Relaxed surfaces of ScNi5 (P6/mmm)

Miller indices refer to the conventional cell with roughly a = 4.7 Å, c = 3.9 Å. A slab's termination, or an adsorbate's site, needn't be the most stable one. Unless it was free, the lattice is the bulk crystal's, which may come from another functional.

A (10-10) slab (15 Ni and 3 Sc atoms, net moment 6.1 μB), relaxed in r2SCAN with the first 6 atoms held:
18
Lattice="3.9164 0 0 0 4.701 0 0 0 25.7565" pbc="T T F"
Ni 1.958 0 11.521
Sc 0 2.35 11.521
Ni 0 0 12.878
Ni 1.958 1.175 13.557
Ni 1.958 3.526 13.557
Ni 0 2.35 14.235
Ni 1.958 2.35 7.415
Sc 0 0 7.708
Ni 0 2.35 8.76
Ni 1.958 1.173 9.448
Ni 1.958 3.528 9.448
Ni 0 0 10.211
Sc 0 0 15.546
Ni 1.958 2.35 15.616
Ni 0 2.35 17.115
Ni 1.958 1.15 17.587
Ni 1.958 3.551 17.587
Ni 0 0 18.026

A (11-21) slab (60 Ni and 12 Sc atoms, net moment 24.8 μB), relaxed in r2SCAN:
72
Lattice="6.1186 0 0 -1.4017 12.1566 0 0 0 26.9923" pbc="T T F"
Ni -1.113 11.875 7.619
Ni 1.196 1.599 8.463
Ni 0.075 3.779 8.514
Ni 4.117 4.84 8.51
Ni 1.751 5.629 8.515
Ni 0.398 7.518 8.519
Ni -0.707 9.724 8.475
Ni 3.26 10.759 8.48
Ni 1.041 11.699 8.48
Sc 4.502 1.444 8.698
Sc 3.723 7.584 8.732
Ni 2.297 3.495 9.312
Ni 1.474 9.503 9.355
Ni 2.537 1.392 10.426
Ni 4.36 3.43 10.439
Ni 0.42 2.477 10.456
Ni 3.056 5.429 10.475
Ni 1.792 7.448 10.469
Ni -0.356 8.476 10.475
Ni 3.603 9.486 10.463
Sc -0.697 11.519 10.461
Ni 2.323 11.483 10.465
Sc 0.03 5.431 10.574
Ni 4.701 1.286 11.433
Ni 3.947 7.365 11.513
Ni 2.877 0.214 12.476
Ni 0.715 1.203 12.474
Sc 2.519 3.208 12.478
Ni 5.566 3.21 12.49
Ni 4.292 5.23 12.514
Ni 2.139 6.235 12.496
Ni -0.006 7.28 12.515
Sc 1.805 9.298 12.471
Ni 4.859 9.304 12.48
Ni 3.615 11.329 12.479
Ni 0.331 5.134 13.526
Ni -0.331 11.227 13.467
Ni 1.954 0.995 14.502
Sc 5.001 0.997 14.514
Ni 0.687 3.001 14.518
Ni 4.643 3.99 14.517
Ni 2.504 5.032 14.513
Ni 1.26 7.057 14.512
Sc 4.314 7.063 14.521
Ni 0.006 9.081 14.477
Ni 3.979 10.126 14.497
Ni 1.827 11.131 14.478
Ni 2.172 8.996 15.48
Ni 2.819 2.918 15.56
Sc -0.03 10.93 16.418
Ni 0.982 1.727 16.536
Sc 0.697 4.841 16.531
Ni 3.796 4.878 16.527
Ni 2.515 6.874 16.529
Ni 0.356 7.885 16.517
Ni 4.326 8.913 16.523
Ni 3.062 10.932 16.518
Ni 3.16 0.774 16.553
Ni 4.983 2.813 16.566
Ni 4.645 6.858 17.638
Ni 5.223 0.709 17.68
Sc 3.018 2.76 18.294
Sc 2.395 8.777 18.261
Ni 1.326 0.425 18.478
Ni 0.206 2.605 18.529
Ni 5.078 4.662 18.512
Ni 2.859 5.602 18.512
Ni 0.707 6.636 18.517
Ni -0.398 8.843 18.473
Ni 4.368 10.732 18.477
Ni 2.002 11.521 18.482
Ni 1.113 4.486 19.373

A (11-20) slab (50 Ni and 10 Sc atoms, net moment 21.1 μB), relaxed in r2SCAN:
60
Lattice="7.8327 0 0 0 8.1423 0 0 0 26.6525" pbc="T T F"
Ni 1.958 1.719 7.613
Ni 1.958 6.423 7.613
Ni 1.958 4.071 8.479
Ni 0.003 2.772 8.628
Ni 3.913 2.772 8.628
Ni 0.003 5.37 8.628
Ni 3.913 5.37 8.628
Sc 0.168 0 8.825
Sc 3.748 0 8.825
Ni 5.875 4.071 8.752
Ni 5.875 2.002 9.711
Ni 5.875 6.14 9.711
Ni 1.958 2.099 9.832
Ni 1.958 6.043 9.832
Ni 5.875 0 10.912
Ni 1.958 0 11.006
Ni 3.918 1.372 10.995
Ni 7.831 1.372 10.995
Sc 3.92 4.071 10.978
Sc 7.829 4.071 10.978
Ni 3.918 6.771 10.995
Ni 7.831 6.771 10.995
Ni 5.875 2.051 12.105
Ni 5.875 6.092 12.105
Ni 1.958 2.031 12.189
Ni 1.958 6.111 12.189
Sc 0 0 13.326
Sc 3.916 0 13.326
Ni 0 2.717 13.326
Ni 3.916 2.717 13.326
Ni 5.875 4.071 13.299
Ni 0 5.426 13.326
Ni 3.916 5.426 13.326
Ni 1.958 4.071 13.353
Ni 5.875 2.031 14.464
Ni 1.958 2.051 14.548
Ni 1.958 6.092 14.548
Ni 5.875 6.111 14.464
Ni 5.875 0 15.646
Ni 1.958 0 15.74
Ni 0.001 1.372 15.658
Ni 3.915 1.372 15.658
Sc 0.004 4.071 15.675
Sc 3.913 4.071 15.675
Ni 0.001 6.771 15.658
Ni 3.915 6.771 15.658
Ni 5.875 2.099 16.82
Ni 5.875 6.043 16.82
Ni 1.958 2.002 16.941
Ni 1.958 6.14 16.941
Sc 4.084 0 17.827
Sc 7.665 0 17.827
Ni 1.958 4.071 17.9
Ni 3.92 2.772 18.025
Ni 7.829 2.772 18.025
Ni 3.92 5.37 18.025
Ni 7.829 5.37 18.025
Ni 5.875 4.071 18.173
Ni 5.875 1.719 19.04
Ni 5.875 6.423 19.04

A (0001) slab (15 Ni and 3 Sc atoms, net moment 5.9 μB), relaxed in r2SCAN with the first 6 atoms held:
18
Lattice="4.701 0 0 -2.3505 4.0712 0 0 0 24.6909" pbc="T T F"
Sc 0 0 11.366
Ni 2.35 1.357 11.366
Ni 0 2.714 11.366
Ni 2.35 0 13.325
Ni -1.175 2.036 13.325
Ni 1.175 2.036 13.325
Ni 2.35 1.357 7.434
Ni 0 2.714 7.434
Sc 0 0 7.857
Ni 2.35 0 9.399
Ni -1.175 2.036 9.399
Ni 1.175 2.036 9.399
Ni 2.35 1.357 15.273
Ni 0 2.714 15.273
Sc 0 0 15.357
Ni 2.35 0 17.193
Ni -1.175 2.036 17.193
Ni 1.175 2.036 17.193

A (10-11) slab (20 Ni and 4 Sc atoms, net moment 8.6 μB), relaxed in r2SCAN with the first 8 atoms held:
24
Lattice="4.701 0 0 2.3505 5.6491 0 0 0 25.2489" pbc="T T F"
Ni 2.35 4.452 11.213
Ni 4.701 1.139 11.684
Ni 4.701 3.474 12.154
Sc 2.35 2.496 13.095
Ni 3.526 5.321 13.095
Ni 5.876 5.321 13.095
Ni 4.701 1.518 14.036
Ni 4.701 3.854 14.506
Ni 3.544 5.522 7.497
Ni 5.858 5.522 7.497
Sc 4.701 2.957 7.846
Ni 2.35 1.663 8.413
Ni 2.35 4.047 8.805
Ni 4.701 0.758 9.314
Ni 1.177 2.614 10.278
Ni 3.524 2.614 10.278
Sc 4.701 5.46 10.311
Ni 2.35 0.536 14.964
Sc 2.35 5.167 15.717
Ni 1.173 2.364 15.933
Ni 3.528 2.364 15.933
Ni 4.701 4.192 16.939
Ni 2.35 0.853 17.281
Ni 2.35 3.481 17.606

A (20-21) slab (60 Ni and 12 Sc atoms, net moment 25.4 μB), relaxed in r2SCAN:
72
Lattice="4.701 0 0 0 17.6551 0 0 0 25.7371" pbc="T T F"
Sc 0 0.219 7.872
Ni 0 12.912 8.144
Ni 2.35 4.004 8.173
Ni 2.35 1.74 8.356
Ni 1.14 6.03 8.383
Ni 3.561 6.03 8.383
Ni 0 10.606 8.355
Ni 1.195 14.975 8.377
Ni 3.506 14.975 8.377
Ni 0 8.113 8.736
Ni 2.35 16.996 8.679
Sc 2.35 12.468 9.389
Sc 0 3.659 9.455
Ni 2.35 7.651 9.608
Ni 0 16.409 9.871
Ni 1.174 9.646 10.113
Ni 3.527 9.646 10.113
Ni 1.178 0.832 10.176
Ni 3.523 0.832 10.176
Ni 2.35 5.264 10.187
Ni 0 14.063 10.156
Ni 0 11.69 10.422
Ni 2.35 2.867 10.453
Sc 0 6.974 11.035
Sc 2.35 15.788 11.083
Ni 0 2.218 11.737
Ni 2.35 11.04 11.651
Ni 2.35 8.646 11.88
Ni 1.178 4.265 11.997
Ni 3.523 4.265 11.997
Ni 1.174 13.097 11.959
Ni 3.527 13.097 11.959
Ni 0 17.517 11.975
Ni 2.35 6.306 12.301
Ni 0 15.151 12.277
Sc 0 10.368 12.804
Sc 2.35 1.655 12.933
Ni 0 5.716 13.436
Ni 2.35 14.526 13.46
Ni 1.172 7.757 13.74
Ni 3.529 7.757 13.74
Ni 2.35 12.16 13.762
Ni 1.177 16.581 13.778
Ni 3.524 16.581 13.778
Ni 0 3.376 13.857
Ni 2.35 9.804 14
Ni 0 0.982 14.086
Sc 2.35 5.048 14.702
Sc 0 13.889 14.654
Ni 2.35 0.332 15.315
Ni 0 9.155 15.284
Ni 1.176 2.376 15.624
Ni 3.525 2.376 15.624
Ni 0 6.759 15.55
Ni 1.172 11.191 15.561
Ni 3.529 11.191 15.561
Ni 2.35 15.615 15.581
Ni 2.35 13.269 15.866
Ni 0 4.371 16.129
Sc 2.35 8.363 16.282
Sc 0 17.209 16.348
Ni 2.35 3.91 17.002
Ni 0 12.682 17.058
Ni 2.35 1.416 17.382
Ni 1.211 5.992 17.354
Ni 3.49 5.992 17.354
Ni 0 10.283 17.381
Ni 1.155 14.703 17.361
Ni 3.546 14.703 17.361
Ni 0 8.018 17.564
Ni 2.35 16.765 17.593
Sc 2.35 11.803 17.865

A (30-31) slab (80 Ni and 16 Sc atoms, net moment 34.1 μB), relaxed in r2SCAN:
96
Lattice="4.701 0 0 0 24.8689 0 0 0 25.1581" pbc="T T F"
Ni 2.35 1.888 7.502
Ni 1.142 9.772 8.146
Ni 3.559 9.772 8.146
Ni 1.212 22.284 8.131
Ni 3.489 22.284 8.131
Ni 2.35 7.754 8.234
Ni 0 20.234 8.199
Ni 2.35 24.408 8.167
Ni 0 11.847 8.333
Sc 0 3.75 8.438
Sc 2.35 16.348 8.448
Ni 2.35 5.543 8.73
Ni 0 18.006 8.703
Ni 2.35 11.592 9.108
Ni 0 24.029 9.155
Ni 1.158 13.667 9.296
Ni 3.543 13.667 9.296
Ni 1.177 1.204 9.375
Ni 3.524 1.204 9.375
Ni 2.35 3.267 9.394
Ni 0 15.696 9.389
Sc 0 7.564 9.543
Sc 2.35 20.048 9.501
Ni 2.35 9.288 10.043
Ni 0 21.748 10.017
Ni 2.35 6.959 10.649
Ni 1.176 17.362 10.635
Ni 3.525 17.362 10.635
Ni 0 19.419 10.613
Sc 2.35 23.549 10.629
Ni 0 2.788 10.733
Ni 1.173 4.9 10.669
Ni 3.528 4.9 10.669
Sc 0 11.077 10.664
Ni 2.35 15.244 10.657
Ni 2.35 12.915 11.179
Ni 0 0.461 11.255
Sc 0 14.752 11.908
Ni 1.173 21.024 11.944
Ni 3.528 21.024 11.944
Sc 2.35 2.305 11.958
Ni 0 6.512 12.012
Ni 1.179 8.571 11.994
Ni 3.522 8.571 11.994
Ni 2.35 10.65 11.954
Ni 2.35 18.963 11.964
Ni 0 23.08 11.976
Ni 0 4.216 12.603
Ni 2.35 16.654 12.555
Ni 2.35 14.358 13.146
Ni 0 1.907 13.195
Sc 2.35 6.118 13.25
Ni 0 10.22 13.204
Ni 1.171 12.299 13.164
Ni 3.53 12.299 13.164
Sc 0 18.565 13.2
Ni 2.35 22.659 13.182
Ni 1.177 24.715 13.214
Ni 3.524 24.715 13.214
Ni 2.35 20.409 13.903
Ni 0 7.955 13.979
Ni 2.35 18.082 14.425
Ni 2.35 1.452 14.545
Ni 1.175 3.508 14.523
Ni 3.526 3.508 14.523
Ni 0 5.626 14.501
Sc 2.35 9.793 14.494
Ni 0 13.911 14.509
Ni 1.178 15.97 14.489
Ni 3.523 15.97 14.489
Sc 0 22.189 14.529
Ni 0 11.582 15.115
Ni 2.35 23.991 15.141
Sc 2.35 13.306 15.615
Sc 0 0.822 15.657
Ni 2.35 5.174 15.769
Ni 0 17.603 15.764
Ni 1.174 19.666 15.783
Ni 3.527 19.666 15.783
Ni 1.192 7.203 15.862
Ni 3.509 7.203 15.862
Ni 2.35 21.71 16.003
Ni 0 9.278 16.05
Ni 0 15.327 16.429
Ni 2.35 2.864 16.455
Sc 0 4.522 16.71
Sc 2.35 17.12 16.72
Ni 2.35 9.023 16.825
Ni 0 13.116 16.924
Ni 2.35 0.636 16.959
Ni 1.208 11.098 17.012
Ni 3.493 11.098 17.012
Ni 0 21.331 16.991
Ni 1.139 23.455 17.027
Ni 3.562 23.455 17.027
Ni 0 18.982 17.656

A (21-31) slab (80 Ni and 16 Sc atoms, net moment 33.7 μB), relaxed in r2SCAN:
96
Lattice="9.0352 0 0 3.9426 11.5847 0 0 0 26.3574" pbc="T T F"
Ni 7.684 0.31 7.816
Ni 11.033 9.061 7.801
Ni 9.917 6.438 7.888
Ni 6.494 2.255 8.19
Ni 2.81 5.203 8.26
Ni 8.695 8.314 8.26
Ni 4.702 10.973 8.269
Sc 9.247 10.894 8.423
Sc 7.393 5.002 8.48
Ni 4.837 4.01 8.635
Ni 6.766 9.84 8.67
Ni 2.575 0.603 8.939
Ni 4.629 6.364 8.906
Ni 4.469 8.746 8.98
Ni 2.538 3.024 9.103
Ni 6.543 7.64 9.429
Ni 4.544 1.837 9.517
Ni 9.996 4.745 9.518
Ni 11.905 10.413 9.554
Sc 9.114 1.791 9.651
Sc 11.165 7.52 9.81
Ni 8.594 6.66 10.034
Ni 6.639 0.836 10.061
Ni 6.332 3.193 10.306
Ni 8.228 8.997 10.396
Ni 6.102 5.565 10.568
Ni 8.027 11.345 10.615
Ni 2.712 1.628 11.013
Sc 3.681 4.447 11.029
Ni 8.183 4.491 11.016
Ni 4.703 7.43 10.991
Sc 5.596 10.249 11.001
Ni 10.122 10.282 11.081
Ni 1.203 3.397 11.481
Ni 3.172 9.194 11.582
Ni 10.03 5.744 11.727
Ni 12.026 11.531 11.69
Ni 7.827 2.327 11.946
Ni 9.769 8.119 12.011
Ni 0.864 1.23 12.416
Sc 5.385 1.241 12.443
Ni 6.352 4.148 12.469
Ni 2.843 7.019 12.471
Sc 7.347 7.045 12.467
Ni 8.311 9.941 12.527
Ni 2.917 0.181 12.938
Ni 4.916 5.98 12.92
Ni 2.659 2.54 13.176
Ni 4.678 8.316 13.181
Ni 2.421 4.876 13.437
Ni 4.42 10.675 13.419
Ni 8.062 0.915 13.831
Ni 4.494 3.837 13.886
Sc 9.026 3.811 13.891
Ni 10.021 6.709 13.889
Ni 6.474 9.626 13.941
Sc 10.988 9.615 13.914
Ni 6.604 2.737 14.347
Ni 8.546 8.529 14.412
Ni 6.343 5.112 14.631
Ni 8.29 10.91 14.668
Ni 4.165 1.662 14.775
Ni 6.135 7.459 14.877
Ni 6.251 0.574 15.276
Sc 3.657 6.409 15.328
Ni 8.19 6.366 15.341
Ni 4.626 9.229 15.344
Sc 1.742 0.607 15.356
Ni 2.635 3.426 15.366
Ni 12.289 11.096 15.742
Ni 10.271 5.292 15.79
Ni 8.145 1.859 15.962
Ni 10.041 7.663 16.052
Ni 7.779 4.196 16.323
Ni 9.734 10.02 16.297
Sc 5.207 3.336 16.547
Sc 7.259 9.065 16.706
Ni 4.468 0.443 16.804
Ni 6.377 6.111 16.839
Ni 11.829 9.019 16.84
Ni 9.83 3.216 16.928
Ni 4.8 7.832 17.254
Ni 2.869 2.11 17.377
Ni 4.762 10.253 17.419
Ni 2.709 4.492 17.451
Ni 0.572 1.016 17.688
Ni 2.501 6.846 17.722
Sc 8.98 5.854 17.877
Sc 11.069 11.547 17.934
Ni 7.678 2.543 18.097
Ni 4.528 5.653 18.097
Ni 6.578 11.467 18.088
Ni 9.879 8.601 18.167
Ni 6.455 4.418 18.469
Ni 8.689 10.546 18.542
Ni 5.34 1.796 18.557

A (21-30) slab (35 Ni and 7 Sc atoms, net moment 14.8 μB), relaxed in r2SCAN with the first 15 atoms held:
42
Lattice="3.9164 0 0 0 12.4376 0 0 0 25.9278" pbc="T T F"
Ni 0 3.554 11.04
Sc 0 0.888 11.553
Ni 1.958 7.107 11.553
Ni 0 10.661 12.066
Ni 1.958 3.109 12.323
Ni 1.958 9.328 12.323
Ni 0 7.996 12.579
Sc 0 5.33 13.092
Ni 1.958 11.549 13.092
Ni 0 2.665 13.605
Ni 1.958 1.333 13.861
Ni 1.958 7.551 13.861
Ni 0 0 14.118
Ni 1.958 3.554 14.631
Sc 0 9.772 14.631
Ni 0 9.681 7.651
Ni 1.958 8.429 7.873
Ni 0 7.226 8.112
Ni 1.958 10.615 8.515
Sc 0 4.517 8.75
Ni 0 1.728 9.163
Ni 1.958 6.548 9.181
Ni 1.958 0.496 9.284
Ni 0 11.621 9.342
Ni 1.958 2.732 9.913
Sc 0 8.919 10.065
Ni 0 6.244 10.56
Ni 1.958 4.892 10.809
Ni 1.958 11.15 10.763
Ni 0 7.118 15.092
Ni 1.958 11.988 15.408
Ni 1.958 5.748 15.542
Ni 0 4.394 15.728
Sc 0 1.761 16.074
Ni 1.958 8.063 16.174
Ni 0 11.595 16.758
Ni 1.958 3.735 16.944
Ni 1.958 10.308 17.022
Ni 0 9.012 17.271
Sc 0 6.393 17.427
Ni 1.958 0.352 17.542
Ni 1.958 8.325 18.438

A (11-22) slab (70 Ni and 14 Sc atoms, net moment 30.5 μB), relaxed in r2SCAN:
84
Lattice="8.1423 0 0 0 12.2372 0 0 0 25.4315" pbc="T T F"
Ni 1.95 10.033 7.547
Ni 6.192 10.033 7.547
Ni 4.071 10.886 8.2
Ni 1.268 1.927 8.317
Ni 6.875 1.927 8.317
Ni 4.071 4.873 8.274
Ni 1.237 7.977 8.264
Ni 6.905 7.977 8.264
Sc 4.071 7.783 8.528
Sc 4.071 1.492 8.605
Ni 2.113 5.796 8.95
Ni 6.029 5.796 8.95
Ni 2.074 11.905 8.923
Ni 6.068 11.905 8.923
Ni 2.674 3.564 9.583
Ni 5.469 3.564 9.583
Ni 0 0.505 9.671
Ni 0 6.559 9.665
Ni 2.692 9.735 9.706
Ni 5.45 9.735 9.706
Sc 0 9.707 9.83
Sc 0 3.549 9.966
Ni 2.021 7.565 10.449
Ni 6.121 7.565 10.449
Ni 2.021 1.445 10.461
Ni 6.121 1.445 10.461
Ni 4.071 2.365 11.187
Ni 1.378 5.419 11.215
Sc 4.071 5.392 11.151
Ni 6.764 5.419 11.215
Ni 4.071 8.471 11.211
Ni 1.367 11.537 11.221
Ni 6.775 11.537 11.221
Sc 4.071 11.481 11.261
Ni 2.058 3.27 11.949
Ni 6.084 3.27 11.949
Ni 2.04 9.374 11.968
Ni 6.102 9.374 11.968
Sc 0 1.105 12.716
Ni 2.725 1.105 12.716
Ni 5.417 1.105 12.716
Ni 0 4.17 12.717
Sc 0 7.224 12.716
Ni 2.724 7.224 12.716
Ni 5.418 7.224 12.716
Ni 0 10.277 12.714
Ni 2.04 5.073 13.463
Ni 6.102 5.073 13.463
Ni 2.058 11.177 13.482
Ni 6.084 11.177 13.482
Ni 1.367 2.91 14.21
Ni 6.775 2.91 14.21
Sc 4.071 2.966 14.171
Ni 4.071 5.976 14.221
Ni 1.378 9.028 14.216
Ni 6.764 9.028 14.216
Ni 4.071 12.082 14.244
Sc 4.071 9.055 14.28
Ni 2.021 0.765 14.971
Ni 6.121 0.765 14.971
Ni 2.021 6.883 14.982
Ni 6.121 6.883 14.982
Sc 0 10.898 15.465
Sc 0 4.741 15.601
Ni 2.692 4.712 15.725
Ni 5.45 4.712 15.725
Ni 0 1.705 15.761
Ni 0 7.888 15.766
Ni 2.674 10.884 15.849
Ni 5.469 10.884 15.849
Ni 2.074 2.542 16.508
Ni 6.068 2.542 16.508
Ni 2.113 8.651 16.481
Ni 6.029 8.651 16.481
Sc 4.071 0.718 16.827
Sc 4.071 6.665 16.903
Ni 1.268 0.283 17.115
Ni 6.875 0.283 17.115
Ni 4.071 3.561 17.231
Ni 1.237 6.47 17.167
Ni 6.905 6.47 17.167
Ni 4.071 9.574 17.158
Ni 1.95 4.415 17.885
Ni 6.192 4.415 17.885
